Relaxed structures from a DFT study of Ga on Rh's site at the coherent twin boundary on (111) in Rh (Fm-3m)

They can include metastable forms and reference structures, such as a clean host or a free molecule. Learned potentials proposed many of the starting structures, and made any amorphous part.

A guest at one site (GaRh191), relaxed in r2SCAN:
192
Lattice="8.0634 -4.6554 0 0 9.3109 0 0 0 35.1183" pbc="T T T"
Rh 4.032 -2.328 -0.002
Rh 6.723 -2.334 -0.002
Ga 0 0 -0.002
Rh 2.68 0 -0.002
Rh 5.376 0 -0.002
Rh 1.34 2.321 -0.002
Rh 4.032 2.328 -0.002
Rh 6.723 2.334 -0.002
Rh 0 4.655 -0.002
Rh 2.688 4.655 -0.002
Rh 5.383 4.655 -0.002
Rh 1.34 6.99 -0.002
Rh 5.378 -3.105 2.19
Rh 1.344 -0.776 2.197
Rh 4.033 -0.78 2.192
Rh 6.723 -0.773 2.192
Rh 0 1.552 2.197
Rh 2.685 1.55 2.19
Rh 5.372 1.553 2.192
Rh 1.341 3.882 2.192
Rh 4.031 3.875 2.192
Rh 6.72 3.88 2.197
Rh 0 6.21 2.19
Rh 2.692 6.209 2.192
Rh 6.721 -3.88 4.391
Rh 2.692 -1.554 4.399
Rh 5.381 -1.553 4.389
Rh 1.343 0.775 4.391
Rh 4.028 0.772 4.389
Rh 6.718 0.781 4.389
Rh 0 3.108 4.399
Rh 2.683 3.103 4.389
Rh 5.372 3.101 4.399
Rh 1.346 5.436 4.389
Rh 4.035 5.427 4.389
Rh 0 7.761 4.391
Rh 4.03 -2.327 6.573
Rh 6.718 -2.328 6.581
Rh 0 0 6.575
Rh 2.688 0.001 6.581
Rh 5.376 0 6.579
Rh 1.345 2.327 6.581
Rh 4.034 2.329 6.573
Rh 6.72 2.327 6.581
Rh 0 4.653 6.573
Rh 2.688 4.655 6.579
Rh 5.375 4.657 6.581
Rh 1.343 6.982 6.581
Rh 5.376 -3.104 8.776
Rh 1.343 -0.776 8.777
Rh 4.031 -0.776 8.779
Rh 6.72 -0.776 8.779
Rh 0 1.551 8.777
Rh 2.688 1.552 8.776
Rh 5.376 1.552 8.779
Rh 1.344 3.879 8.779
Rh 4.032 3.88 8.779
Rh 6.72 3.88 8.777
Rh 0 6.207 8.776
Rh 2.688 6.207 8.779
Rh 4.032 -2.328 10.978
Rh 6.72 -2.327 10.979
Rh 0 0 10.978
Rh 2.688 0 10.979
Rh 5.376 0 10.977
Rh 1.344 2.328 10.979
Rh 4.032 2.328 10.978
Rh 6.719 2.328 10.979
Rh 0 4.655 10.978
Rh 2.688 4.655 10.977
Rh 5.375 4.655 10.979
Rh 1.344 6.983 10.979
Rh 6.719 -3.879 13.165
Rh 2.688 -1.552 13.165
Rh 5.376 -1.552 13.165
Rh 1.344 0.776 13.165
Rh 4.032 0.776 13.165
Rh 6.719 0.776 13.165
Rh 0 3.104 13.165
Rh 2.688 3.104 13.165
Rh 5.376 3.104 13.165
Rh 1.344 5.431 13.165
Rh 4.032 5.431 13.165
Rh 0 7.759 13.165
Rh 5.376 -3.104 15.362
Rh 1.344 -0.776 15.362
Rh 4.032 -0.776 15.361
Rh 6.72 -0.776 15.361
Rh 0 1.552 15.362
Rh 2.687 1.552 15.362
Rh 5.375 1.552 15.361
Rh 1.344 3.88 15.361
Rh 4.032 3.879 15.361
Rh 6.719 3.879 15.362
Rh 0 6.208 15.362
Rh 2.688 6.207 15.361
Rh 4.032 -2.328 17.557
Rh 6.72 -2.328 17.557
Rh 0 0 17.557
Rh 2.688 0 17.557
Rh 5.376 0 17.557
Rh 1.344 2.328 17.557
Rh 4.032 2.328 17.557
Rh 6.72 2.328 17.557
Rh 0 4.655 17.557
Rh 2.688 4.655 17.557
Rh 5.376 4.655 17.557
Rh 1.344 6.983 17.557
Rh 6.719 -3.879 19.752
Rh 2.687 -1.552 19.752
Rh 5.375 -1.552 19.752
Rh 1.344 0.776 19.752
Rh 4.032 0.776 19.752
Rh 6.72 0.776 19.752
Rh 0 3.103 19.752
Rh 2.688 3.104 19.752
Rh 5.376 3.104 19.752
Rh 1.344 5.431 19.752
Rh 4.032 5.432 19.752
Rh 0 7.759 19.752
Rh 5.376 -3.104 21.948
Rh 1.344 -0.776 21.949
Rh 4.032 -0.776 21.949
Rh 6.719 -0.776 21.949
Rh 0 1.552 21.949
Rh 2.688 1.552 21.948
Rh 5.376 1.552 21.949
Rh 1.344 3.88 21.949
Rh 4.032 3.88 21.949
Rh 6.719 3.879 21.949
Rh 0 6.207 21.948
Rh 2.688 6.207 21.949
Rh 4.032 -2.328 24.136
Rh 6.719 -2.328 24.135
Rh 0 0 24.136
Rh 2.688 0 24.135
Rh 5.376 0 24.137
Rh 1.344 2.328 24.135
Rh 4.032 2.328 24.136
Rh 6.72 2.327 24.135
Rh 0 4.656 24.136
Rh 2.688 4.655 24.137
Rh 5.375 4.656 24.135
Rh 1.344 6.983 24.135
Rh 6.72 -3.88 26.336
Rh 2.688 -1.552 26.338
Rh 5.376 -1.552 26.335
Rh 1.343 0.776 26.336
Rh 4.031 0.776 26.335
Rh 6.72 0.776 26.335
Rh 0 3.103 26.338
Rh 2.688 3.103 26.335
Rh 5.376 3.104 26.338
Rh 1.344 5.432 26.335
Rh 4.032 5.431 26.335
Rh 0 7.76 26.336
Rh 4.034 -2.329 28.541
Rh 6.72 -2.327 28.533
Rh 0 0 28.539
Rh 2.688 -0.001 28.533
Rh 5.376 0 28.535
Rh 1.343 2.329 28.533
Rh 4.03 2.327 28.541
Rh 6.718 2.328 28.533
Rh 0 4.658 28.541
Rh 2.688 4.655 28.535
Rh 5.375 4.654 28.533
Rh 1.345 6.983 28.533
Rh 5.372 -3.101 30.715
Rh 1.343 -0.775 30.723
Rh 4.028 -0.772 30.725
Rh 6.718 -0.781 30.725
Rh 0 1.55 30.723
Rh 2.692 1.554 30.715
Rh 5.381 1.553 30.725
Rh 1.346 3.875 30.725
Rh 4.035 3.884 30.725
Rh 6.721 3.88 30.723
Rh 0 6.203 30.715
Rh 2.683 6.208 30.725
Rh 6.72 -3.88 32.917
Rh 2.685 -1.55 32.923
Rh 5.372 -1.553 32.922
Rh 1.344 0.776 32.917
Rh 4.033 0.78 32.922
Rh 6.723 0.773 32.922
Rh 0 3.101 32.923
Rh 2.692 3.102 32.922
Rh 5.378 3.105 32.923
Rh 1.341 5.429 32.922
Rh 4.031 5.435 32.922
Rh 0 7.759 32.917
